Relaxed crystal structures

NaAg3S2 (C2/m), relaxed in r2SCAN+rVV10:
{"group": "C2/m", "cell": {"a": 16.441, "b": 4.097, "c": 9.111, "beta": 126.76}, "sites": [["Na", "4i", 0.3578, 0, 0.4945], ["Ag", "4i", 0.5798, 0, 0.9217], ["Ag", "4i", 0.0988, 0, 0.1705], ["Ag", "4i", 0.183, 0, 0.8478], ["S", "4i", 0.0021, 0, 0.7074], ["S", "4i", 0.7157, 0, 0.2634]]}

NaAu3S2 (Ibam), relaxed in r2SCAN+rVV10:
{"group": "Ibam", "cell": {"a": 6.571, "b": 11.176, "c": 7.346}, "sites": [["Na", "4b", 0.5, 0, 0.25], ["Au", "8e", 0.25, 0.25, 0.25], ["Au", "4c", 0, 0, 0], ["S", "8j", 0.2755, 0.1265, 0]]}

LiAu3S2 (Ibam), relaxed in r2SCAN+rVV10:
{"group": "Ibam", "cell": {"a": 7.126, "b": 10.632, "c": 6.584}, "sites": [["Li", "4b", 0.5, 0, 0.25], ["Au", "8e", 0.25, 0.25, 0.25], ["Au", "4c", 0, 0, 0], ["S", "8j", 0.286, 0.1001, 0]]}

LiAg3S2 (Ibam), relaxed in r2SCAN+rVV10:
{"group": "Ibam", "cell": {"a": 6.614, "b": 12.205, "c": 6.197}, "sites": [["Li", "4b", 0.5, 0, 0.25], ["Ag", "8e", 0.25, 0.25, 0.25], ["Ag", "4c", 0, 0, 0], ["S", "8j", 0.299, 0.1059, 0]]}

LiCu3S2 (Ibam), relaxed in r2SCAN+rVV10:
{"group": "Ibam", "cell": {"a": 6.491, "b": 11.064, "c": 5.839}, "sites": [["Li", "4b", 0.5, 0, 0.25], ["Cu", "8e", 0.25, 0.25, 0.25], ["Cu", "4c", 0, 0, 0], ["S", "8j", 0.2727, 0.1097, 0]]}

LiAu3S2 (Pccm), relaxed in r2SCAN+rVV10:
{"group": "Pccm", "cell": {"a": 7.447, "b": 5.091, "c": 6.616}, "sites": [["Li", "2f", 0.5, 0, 0.25], ["Au", "4j", 0.2791, 0.5, 0.25], ["Au", "2a", 0, 0, 0], ["S", "4q", 0.2809, 0.1845, 0]]}

LiAg3S2 (Pccm), relaxed in r2SCAN+rVV10:
{"group": "Pccm", "cell": {"a": 6.868, "b": 6.102, "c": 6.091}, "sites": [["Li", "2f", 0.5, 0, 0.25], ["Ag", "4j", 0.2714, 0.5, 0.25], ["Ag", "2a", 0, 0, 0], ["S", "4q", 0.2907, 0.2041, 0]]}
